Relaxed structures from a DFT study of HBr adsorbed on W(110), with half a layer of O in threefold hollows (2×1)

They can include metastable forms and reference structures, such as a clean host or a free molecule. Learned potentials proposed many of the starting structures, and made any amorphous part.

A slab (BrHO8W64), relaxed in r2SCAN+rVV10 with the first 32 atoms held:
74
Lattice="10.9511 0 0 -3.6504 10.3248 0 0 0 25" pbc="T T F"
W 0.913 1.291 5
W 3.65 1.291 5
W 6.388 1.291 5
W 9.126 1.291 5
W 0 3.872 5
W 2.738 3.872 5
W 5.476 3.872 5
W 8.213 3.872 5
W -0.913 6.453 5
W 1.825 6.453 5
W 4.563 6.453 5
W 7.301 6.453 5
W -1.825 9.034 5
W 0.913 9.034 5
W 3.65 9.034 5
W 6.388 9.034 5
W 0 0 7.235
W 2.738 0 7.235
W 5.476 0 7.235
W 8.213 0 7.235
W -0.913 2.581 7.235
W 1.825 2.581 7.235
W 4.563 2.581 7.235
W 7.301 2.581 7.235
W -1.825 5.162 7.235
W 0.913 5.162 7.235
W 3.65 5.162 7.235
W 6.388 5.162 7.235
W -2.738 7.744 7.235
W 0 7.744 7.235
W 2.738 7.744 7.235
W 5.476 7.744 7.235
W 0.902 1.301 9.501
W 3.632 1.304 9.464
W 6.379 1.3 9.498
W 9.108 1.3 9.458
W -0.014 3.885 9.503
W 2.719 3.882 9.461
W 5.466 3.88 9.498
W 8.199 3.885 9.464
W -0.923 6.462 9.506
W 1.807 6.465 9.46
W 4.555 6.463 9.496
W 7.287 6.463 9.461
W -1.834 9.046 9.498
W 0.896 9.05 9.458
W 3.641 9.043 9.498
W 6.37 9.046 9.458
W 5.377 0.084 11.663
W 10.852 0.083 11.665
W 1.839 2.556 11.72
W 7.31 2.551 11.702
W 4.459 2.664 11.668
W 9.938 2.657 11.659
W 0.927 5.136 11.712
W 6.387 5.14 11.695
W 3.545 5.246 11.662
W 9.013 5.23 11.707
W 0.018 7.721 11.711
W 5.493 7.719 11.714
W 2.643 7.828 11.66
W 8.117 7.831 11.652
W -0.898 10.302 11.719
W 4.58 10.298 11.714
O 1.331 0.906 12.86
O 6.813 0.905 12.854
O 0.417 3.486 12.859
O 5.917 3.485 12.874
O -0.448 6.094 12.864
O 4.991 6.065 12.857
O -1.402 8.648 12.854
O 4.073 8.649 12.856
H 7.043 4.22 14.586
Br 8.26 4.956 14.777

A slab (BrHO8W64), relaxed in r2SCAN+rVV10 with the first 32 atoms held:
74
Lattice="10.9511 0 0 -3.6504 10.3248 0 0 0 25" pbc="T T F"
W 0.913 1.291 5
W 3.65 1.291 5
W 6.388 1.291 5
W 9.126 1.291 5
W 0 3.872 5
W 2.738 3.872 5
W 5.476 3.872 5
W 8.213 3.872 5
W -0.913 6.453 5
W 1.825 6.453 5
W 4.563 6.453 5
W 7.301 6.453 5
W -1.825 9.034 5
W 0.913 9.034 5
W 3.65 9.034 5
W 6.388 9.034 5
W 0 0 7.235
W 2.738 0 7.235
W 5.476 0 7.235
W 8.213 0 7.235
W -0.913 2.581 7.235
W 1.825 2.581 7.235
W 4.563 2.581 7.235
W 7.301 2.581 7.235
W -1.825 5.162 7.235
W 0.913 5.162 7.235
W 3.65 5.162 7.235
W 6.388 5.162 7.235
W -2.738 7.744 7.235
W 0 7.744 7.235
W 2.738 7.744 7.235
W 5.476 7.744 7.235
W 0.904 1.302 9.498
W 3.633 1.305 9.458
W 6.379 1.3 9.499
W 9.108 1.302 9.459
W -0.011 3.882 9.501
W 2.719 3.884 9.462
W 5.467 3.882 9.499
W 8.195 3.882 9.46
W -0.924 6.465 9.503
W 1.807 6.463 9.46
W 4.555 6.462 9.499
W 7.285 6.466 9.464
W -1.835 9.043 9.504
W 0.895 9.046 9.46
W 3.643 9.043 9.498
W 6.371 9.046 9.461
W 5.381 0.084 11.661
W 10.855 0.088 11.654
W 1.839 2.558 11.718
W 7.318 2.555 11.715
W 4.464 2.663 11.662
W 9.94 2.666 11.665
W 0.926 5.138 11.719
W 6.402 5.133 11.711
W 3.547 5.242 11.665
W 9.028 5.24 11.664
W 0.018 7.718 11.714
W 5.482 7.719 11.712
W 2.633 7.828 11.663
W 8.101 7.816 11.677
W -0.894 10.305 11.712
W 4.581 10.3 11.716
O 1.338 0.903 12.859
O 6.811 0.906 12.856
O 0.421 3.488 12.86
O 5.898 3.487 12.854
O -0.495 6.07 12.862
O 4.988 6.066 12.854
O 4.074 8.649 12.856
O -1.36 8.667 12.877
H -2.362 8.354 14.539
Br 7.334 7.754 14.908

A slab (BrHO8W64), relaxed in r2SCAN+rVV10 with the first 32 atoms held:
74
Lattice="10.9511 0 0 -3.6504 10.3248 0 0 0 25" pbc="T T F"
W 0.913 1.291 5
W 3.65 1.291 5
W 6.388 1.291 5
W 9.126 1.291 5
W 0 3.872 5
W 2.738 3.872 5
W 5.476 3.872 5
W 8.213 3.872 5
W -0.913 6.453 5
W 1.825 6.453 5
W 4.563 6.453 5
W 7.301 6.453 5
W -1.825 9.034 5
W 0.913 9.034 5
W 3.65 9.034 5
W 6.388 9.034 5
W 0 0 7.235
W 2.738 0 7.235
W 5.476 0 7.235
W 8.213 0 7.235
W -0.913 2.581 7.235
W 1.825 2.581 7.235
W 4.563 2.581 7.235
W 7.301 2.581 7.235
W -1.825 5.162 7.235
W 0.913 5.162 7.235
W 3.65 5.162 7.235
W 6.388 5.162 7.235
W -2.738 7.744 7.235
W 0 7.744 7.235
W 2.738 7.744 7.235
W 5.476 7.744 7.235
W 0.902 1.301 9.5
W 3.631 1.303 9.462
W 6.379 1.301 9.499
W 9.108 1.301 9.46
W -0.012 3.884 9.503
W 2.72 3.882 9.46
W 5.467 3.88 9.499
W 8.197 3.884 9.464
W -0.923 6.462 9.504
W 1.807 6.464 9.46
W 4.556 6.462 9.498
W 7.284 6.464 9.461
W -1.834 9.045 9.498
W 0.895 9.048 9.458
W 3.641 9.043 9.499
W 6.37 9.046 9.459
W 5.376 0.082 11.662
W 10.852 0.084 11.665
W 1.838 2.557 11.719
W 7.314 2.552 11.711
W 4.459 2.66 11.664
W 9.941 2.659 11.664
W 0.931 5.137 11.714
W 6.395 5.138 11.712
W 3.545 5.246 11.662
W 9.014 5.235 11.677
W 0.018 7.723 11.711
W 5.493 7.718 11.716
W 2.643 7.827 11.661
W 8.117 7.831 11.654
W -0.899 10.301 11.718
W 4.58 10.299 11.715
O 1.333 0.907 12.86
O 6.811 0.906 12.854
O 0.418 3.489 12.862
O 5.9 3.485 12.853
O -0.447 6.086 12.877
O 4.986 6.068 12.855
O -1.4 8.647 12.858
O 4.073 8.65 12.856
H -1.449 5.766 14.51
Br 8.248 5.178 14.906

A slab (BrHO8W64), relaxed in r2SCAN+rVV10 with the first 32 atoms held:
74
Lattice="10.9511 0 0 -3.6504 10.3248 0 0 0 25" pbc="T T F"
W 0.913 1.291 5
W 3.65 1.291 5
W 6.388 1.291 5
W 9.126 1.291 5
W 0 3.872 5
W 2.738 3.872 5
W 5.476 3.872 5
W 8.213 3.872 5
W -0.913 6.453 5
W 1.825 6.453 5
W 4.563 6.453 5
W 7.301 6.453 5
W -1.825 9.034 5
W 0.913 9.034 5
W 3.65 9.034 5
W 6.388 9.034 5
W 0 0 7.235
W 2.738 0 7.235
W 5.476 0 7.235
W 8.213 0 7.235
W -0.913 2.581 7.235
W 1.825 2.581 7.235
W 4.563 2.581 7.235
W 7.301 2.581 7.235
W -1.825 5.162 7.235
W 0.913 5.162 7.235
W 3.65 5.162 7.235
W 6.388 5.162 7.235
W -2.738 7.744 7.235
W 0 7.744 7.235
W 2.738 7.744 7.235
W 5.476 7.744 7.235
W 3.635 1.304 9.447
W 2.722 3.878 9.444
W 0.901 1.3 9.499
W 6.38 1.298 9.493
W 9.112 1.302 9.463
W -0.019 3.882 9.507
W 5.463 3.875 9.482
W 8.193 3.887 9.48
W -0.928 6.466 9.518
W 1.806 6.465 9.452
W 4.56 6.46 9.49
W 7.288 6.463 9.482
W -1.83 9.047 9.5
W 3.64 9.045 9.497
W 6.377 9.042 9.463
W 0.894 9.052 9.454
W 4.471 2.683 11.64
W 3.545 5.244 11.644
W 5.382 0.099 11.654
W 10.853 0.069 11.67
W 1.841 2.55 11.703
W 7.282 2.563 11.713
W 9.947 2.652 11.693
W 0.943 5.134 11.695
W 6.359 5.161 11.736
W 9.047 5.225 11.731
W 0.01 7.713 11.704
W 5.455 7.746 11.703
W 2.627 7.834 11.654
W 8.091 7.824 11.707
W -0.897 10.294 11.705
W 4.58 10.312 11.719
O 4.907 6.103 12.842
O 1.332 0.899 12.851
O 6.808 0.889 12.865
O 0.478 3.477 12.863
O 5.889 3.466 12.88
H 8.776 3.474 12.864
O -0.36 6.08 12.879
O -1.354 8.685 12.866
O 4.047 8.665 12.852
Br 7.806 6.107 13.889

A slab (BrHO8W64), relaxed in rev-vdW-DF2 with the first 32 atoms held:
74
Lattice="10.9873 0 0 -3.6624 10.3589 0 0 0 25.0825" pbc="T T F"
W 0.916 1.295 5.017
W 3.662 1.295 5.017
W 6.409 1.295 5.017
W 9.156 1.295 5.017
W 0 3.885 5.017
W 2.747 3.885 5.017
W 5.494 3.885 5.017
W 8.24 3.885 5.017
W -0.916 6.474 5.017
W 1.831 6.474 5.017
W 4.578 6.474 5.017
W 7.325 6.474 5.017
W -1.831 9.064 5.017
W 0.916 9.064 5.017
W 3.662 9.064 5.017
W 6.409 9.064 5.017
W 0 0 7.259
W 2.747 0 7.259
W 5.494 0 7.259
W 8.24 0 7.259
W -0.916 2.59 7.259
W 1.831 2.59 7.259
W 4.578 2.59 7.259
W 7.325 2.59 7.259
W -1.831 5.179 7.259
W 0.916 5.179 7.259
W 3.662 5.179 7.259
W 6.409 5.179 7.259
W -2.747 7.77 7.259
W 0 7.77 7.259
W 2.747 7.77 7.259
W 5.494 7.77 7.259
W 0.905 1.305 9.527
W 3.644 1.306 9.486
W 6.398 1.305 9.53
W 9.136 1.31 9.492
W -0.011 3.893 9.527
W 2.731 3.9 9.493
W 5.48 3.898 9.532
W 8.221 3.896 9.489
W -0.925 6.484 9.526
W 1.817 6.486 9.49
W 4.566 6.482 9.536
W 7.306 6.487 9.489
W -1.842 9.073 9.527
W 0.897 9.077 9.487
W 3.653 9.075 9.527
W 6.391 9.081 9.486
W 5.39 0.089 11.703
W 10.883 0.09 11.7
W 1.835 2.564 11.734
W 4.472 2.672 11.696
W 9.962 2.679 11.706
W 0.908 5.16 11.726
W 6.418 5.157 11.744
W 3.543 5.253 11.744
W 9.045 5.269 11.7
W 0.011 7.748 11.746
W 5.506 7.752 11.743
W 2.646 7.862 11.691
W 8.14 7.861 11.697
W -0.905 10.337 11.746
W 7.333 2.569 11.751
W 4.587 10.34 11.75
O 1.344 0.913 12.899
O 6.831 0.913 12.905
O 0.442 3.501 12.919
O 5.915 3.501 12.903
O -0.485 6.09 12.9
O 5.045 6.119 12.907
O -1.404 8.682 12.9
O 4.088 8.681 12.899
H 1.578 4.213 14.648
Br 2.817 4.939 14.841

A slab (BrHO8W64), relaxed in vdW-DF2 with the first 32 atoms held:
74
Lattice="11.2424 0 0 -3.7475 10.5994 0 0 0 25.665" pbc="T T F"
W 0.937 1.325 5.133
W 3.747 1.325 5.133
W 6.558 1.325 5.133
W 9.369 1.325 5.133
W 0 3.975 5.133
W 2.811 3.975 5.133
W 5.622 3.975 5.133
W 8.431 3.975 5.133
W -0.937 6.625 5.133
W 1.873 6.625 5.133
W 4.684 6.625 5.133
W 7.495 6.625 5.133
W -1.874 9.274 5.133
W 0.937 9.274 5.133
W 3.747 9.274 5.133
W 6.558 9.274 5.133
W 0 0 7.428
W 2.811 0 7.428
W 5.622 0 7.428
W 8.431 0 7.428
W -0.937 2.65 7.428
W 1.873 2.65 7.428
W 4.684 2.65 7.428
W 7.495 2.65 7.428
W -1.874 5.299 7.428
W 0.937 5.299 7.428
W 3.747 5.299 7.428
W 6.558 5.299 7.428
W -2.811 7.95 7.428
W 0 7.95 7.428
W 2.811 7.95 7.428
W 5.622 7.95 7.428
W 3.729 1.337 9.71
W 9.349 1.339 9.713
W 2.793 3.988 9.711
W 8.412 3.987 9.712
W 1.855 6.638 9.71
W 7.476 6.638 9.711
W 0.918 9.288 9.711
W 6.539 9.289 9.711
W 0.929 1.335 9.753
W 6.55 1.335 9.754
W -0.008 3.984 9.754
W 5.612 3.985 9.754
W -0.945 6.635 9.752
W 4.675 6.634 9.756
W -1.882 9.284 9.753
W 3.739 9.285 9.753
W 5.506 0.091 11.975
W 11.127 0.091 11.975
W 1.901 2.619 12.019
W 7.524 2.619 12.028
W 4.568 2.739 11.972
W 10.188 2.741 11.977
W 0.961 5.272 12.015
W 6.587 5.269 12.026
W 3.628 5.388 11.983
W 9.251 5.39 11.975
W 0.029 7.919 12.026
W 5.652 7.92 12.026
W 2.696 8.042 11.972
W 8.317 8.041 11.974
W -0.908 10.569 12.026
W 4.714 10.57 12.028
O 1.378 0.925 13.179
O 6.996 0.923 13.181
O 0.448 3.572 13.192
O 6.058 3.573 13.179
O -0.494 6.221 13.18
O 5.131 6.23 13.179
O -1.434 8.873 13.179
O 4.185 8.873 13.179
H 1.399 4.201 15.25
Br 2.603 4.858 15.701

A slab (BrHO8W64), relaxed in RPBE with the first 32 atoms held:
74
Lattice="11.0749 0 0 -3.6916 10.4415 0 0 0 25.2825" pbc="T T F"
W 0.923 1.306 5.056
W 3.691 1.306 5.056
W 6.46 1.306 5.056
W 9.229 1.306 5.056
W 0 3.916 5.056
W 2.769 3.916 5.056
W 5.538 3.916 5.056
W 8.306 3.916 5.056
W -0.923 6.526 5.056
W 1.846 6.526 5.056
W 4.615 6.526 5.056
W 7.383 6.526 5.056
W -1.846 9.136 5.056
W 0.923 9.136 5.056
W 3.691 9.136 5.056
W 6.46 9.136 5.056
W 0 0 7.317
W 2.769 0 7.317
W 5.538 0 7.317
W 8.306 0 7.317
W -0.923 2.61 7.317
W 1.846 2.61 7.317
W 4.615 2.61 7.317
W 7.384 2.61 7.317
W -1.846 5.22 7.317
W 0.923 5.22 7.317
W 3.691 5.22 7.317
W 6.46 5.22 7.317
W -2.769 7.831 7.317
W 0 7.831 7.317
W 2.769 7.831 7.317
W 5.538 7.831 7.317
W 0.913 1.315 9.606
W 3.672 1.318 9.567
W 6.45 1.315 9.606
W 9.21 1.318 9.568
W -0.01 3.926 9.606
W 2.75 3.928 9.567
W 5.527 3.926 9.605
W 8.287 3.928 9.568
W -0.933 6.536 9.606
W 1.827 6.539 9.567
W 4.604 6.536 9.605
W 7.364 6.539 9.567
W -1.856 9.147 9.605
W 0.904 9.149 9.567
W 3.681 9.146 9.606
W 6.441 9.149 9.567
W 5.436 0.09 11.789
W 10.973 0.091 11.789
W 1.857 2.587 11.843
W 7.395 2.587 11.843
W 4.513 2.701 11.789
W 10.051 2.701 11.79
W 0.933 5.198 11.843
W 6.472 5.197 11.843
W 3.589 5.312 11.789
W 9.126 5.312 11.788
W 0.011 7.808 11.841
W 5.548 7.807 11.842
W 2.667 7.921 11.79
W 8.205 7.921 11.789
W -0.912 10.418 11.843
W 4.626 10.418 11.843
O 1.357 0.915 13.004
O 6.894 0.915 13.004
O 0.435 3.526 13.005
O 5.971 3.525 13.004
O -0.486 6.133 13.017
O 5.049 6.135 13.004
O -1.411 8.745 13.005
O 4.126 8.746 13.004
H -0.572 6.197 15.439
Br -0.559 6.243 16.873

A slab (BrHO8W64), relaxed in rev-vdW-DF2 with the first 32 atoms held:
74
Lattice="10.9873 0 0 -3.6624 10.3589 0 0 0 25.0825" pbc="T T F"
W 0.916 1.295 5.017
W 3.662 1.295 5.017
W 6.409 1.295 5.017
W 9.156 1.295 5.017
W 0 3.885 5.017
W 2.747 3.885 5.017
W 5.494 3.885 5.017
W 8.24 3.885 5.017
W -0.916 6.474 5.017
W 1.831 6.474 5.017
W 4.578 6.474 5.017
W 7.325 6.474 5.017
W -1.831 9.064 5.017
W 0.916 9.064 5.017
W 3.662 9.064 5.017
W 6.409 9.064 5.017
W 0 0 7.259
W 2.747 0 7.259
W 5.494 0 7.259
W 8.24 0 7.259
W -0.916 2.59 7.259
W 1.831 2.59 7.259
W 4.578 2.59 7.259
W 7.325 2.59 7.259
W -1.831 5.179 7.259
W 0.916 5.179 7.259
W 3.662 5.179 7.259
W 6.409 5.179 7.259
W -2.747 7.77 7.259
W 0 7.77 7.259
W 2.747 7.77 7.259
W 5.494 7.77 7.259
W 0.902 1.305 9.53
W 3.645 1.31 9.476
W 6.4 1.302 9.521
W 9.141 1.307 9.491
W -0.021 3.896 9.536
W 2.73 3.892 9.473
W 5.481 3.888 9.512
W 8.219 3.901 9.507
W -0.932 6.487 9.543
W 1.811 6.488 9.48
W 4.574 6.481 9.519
W 7.311 6.486 9.51
W -1.838 9.077 9.529
W 0.896 9.083 9.482
W 3.651 9.075 9.526
W 6.398 9.074 9.491
W 5.395 0.107 11.69
W 10.884 0.075 11.709
W 1.841 2.563 11.734
W 7.3 2.575 11.745
W 4.48 2.697 11.679
W 9.979 2.663 11.728
W 0.94 5.155 11.726
W 3.551 5.269 11.681
W 0.002 7.743 11.732
W 5.466 7.775 11.734
W 2.631 7.867 11.69
W 8.111 7.855 11.745
W -0.906 10.333 11.735
W 6.375 5.183 11.769
W 9.075 5.247 11.761
W 4.588 10.351 11.751
O 1.341 0.906 12.896
O 6.831 0.897 12.909
O 0.48 3.492 12.907
O 5.905 3.483 12.923
H 8.796 3.488 12.899
O -0.36 6.107 12.921
O 4.925 6.125 12.887
O -1.358 8.718 12.908
O 4.063 8.697 12.896
Br 7.833 6.122 13.933

A slab (BrHO8W64), relaxed in vdW-DF2 with the first 32 atoms held:
74
Lattice="11.2424 0 0 -3.7475 10.5994 0 0 0 25.665" pbc="T T F"
W 0.937 1.325 5.133
W 3.747 1.325 5.133
W 6.558 1.325 5.133
W 9.369 1.325 5.133
W 0 3.975 5.133
W 2.811 3.975 5.133
W 5.622 3.975 5.133
W 8.431 3.975 5.133
W -0.937 6.625 5.133
W 1.873 6.625 5.133
W 4.684 6.625 5.133
W 7.495 6.625 5.133
W -1.874 9.274 5.133
W 0.937 9.274 5.133
W 3.747 9.274 5.133
W 6.558 9.274 5.133
W 0 0 7.428
W 2.811 0 7.428
W 5.622 0 7.428
W 8.431 0 7.428
W -0.937 2.65 7.428
W 1.873 2.65 7.428
W 4.684 2.65 7.428
W 7.495 2.65 7.428
W -1.874 5.299 7.428
W 0.937 5.299 7.428
W 3.747 5.299 7.428
W 6.558 5.299 7.428
W -2.811 7.95 7.428
W 0 7.95 7.428
W 2.811 7.95 7.428
W 5.622 7.95 7.428
W 3.73 1.341 9.695
W 6.552 1.332 9.747
W 9.354 1.336 9.713
W 2.792 3.982 9.694
W 5.612 3.98 9.738
W 8.412 3.991 9.731
W 1.854 6.639 9.702
W 4.684 6.632 9.743
W 7.482 6.635 9.732
W 0.917 9.295 9.701
W 6.547 9.284 9.713
W 0.924 1.336 9.755
W -0.021 3.988 9.763
W -0.952 6.637 9.773
W -1.879 9.286 9.757
W 3.739 9.285 9.751
W 4.572 2.758 11.95
W 5.512 0.108 11.961
W 11.128 0.079 11.984
W 1.898 2.615 12.01
W 7.483 2.623 12.019
W 10.198 2.719 12.005
W 0.98 5.266 12.005
W 6.543 5.293 12.042
W 3.623 5.385 11.954
W 9.265 5.368 12.045
W 0.025 7.916 12.011
W 5.617 7.944 12.011
W 8.294 8.031 12.016
W 2.684 8.052 11.961
W -0.906 10.568 12.014
W 4.716 10.581 12.03
O 1.375 0.915 13.175
O 6.992 0.902 13.187
O 6.04 3.549 13.195
H 9.028 3.544 13.198
O 0.497 3.564 13.187
O -0.361 6.245 13.197
O 5.044 6.251 13.159
O -1.388 8.913 13.18
O 4.165 8.883 13.173
Br 8.04 6.234 14.357

A slab (BrHO8W64), relaxed in RPBE with the first 32 atoms held:
74
Lattice="11.0749 0 0 -3.6916 10.4415 0 0 0 25.2825" pbc="T T F"
W 0.923 1.306 5.056
W 3.691 1.306 5.056
W 6.46 1.306 5.056
W 9.229 1.306 5.056
W 0 3.916 5.056
W 2.769 3.916 5.056
W 5.538 3.916 5.056
W 8.306 3.916 5.056
W -0.923 6.526 5.056
W 1.846 6.526 5.056
W 4.615 6.526 5.056
W 7.383 6.526 5.056
W -1.846 9.136 5.056
W 0.923 9.136 5.056
W 3.691 9.136 5.056
W 6.46 9.136 5.056
W 0 0 7.317
W 2.769 0 7.317
W 5.538 0 7.317
W 8.306 0 7.317
W -0.923 2.61 7.317
W 1.846 2.61 7.317
W 4.615 2.61 7.317
W 7.384 2.61 7.317
W -1.846 5.22 7.317
W 0.923 5.22 7.317
W 3.691 5.22 7.317
W 6.46 5.22 7.317
W -2.769 7.831 7.317
W 0 7.831 7.317
W 2.769 7.831 7.317
W 5.538 7.831 7.317
W 2.751 3.922 9.549
W 0.91 1.315 9.605
W 3.674 1.32 9.551
W 6.452 1.314 9.598
W 9.214 1.317 9.568
W -0.021 3.928 9.613
W 5.525 3.92 9.588
W 8.285 3.932 9.586
W -0.939 6.539 9.622
W 1.825 6.54 9.556
W 4.612 6.533 9.596
W 7.37 6.536 9.589
W -1.852 9.148 9.607
W 3.681 9.148 9.602
W 6.449 9.145 9.569
W 0.903 9.156 9.558
W 5.441 0.107 11.776
W 10.974 0.076 11.796
W 1.857 2.581 11.827
W 7.358 2.589 11.837
W 4.517 2.717 11.764
W 10.06 2.686 11.816
W 0.95 5.194 11.819
W 3.581 5.309 11.768
W 0.006 7.803 11.825
W 5.514 7.832 11.829
W 2.656 7.93 11.776
W 8.182 7.914 11.836
W -0.911 10.413 11.828
W 4.628 10.428 11.843
W 6.427 5.218 11.866
W 9.147 5.29 11.859
O 1.355 0.906 12.998
O 6.892 0.893 13.011
O 0.492 3.512 13.01
O 5.954 3.496 13.025
H 8.879 3.524 12.981
O -0.349 6.154 13.025
O 4.963 6.163 12.988
O -1.36 8.785 13.01
O 4.102 8.757 12.998
Br 7.903 6.156 14.067
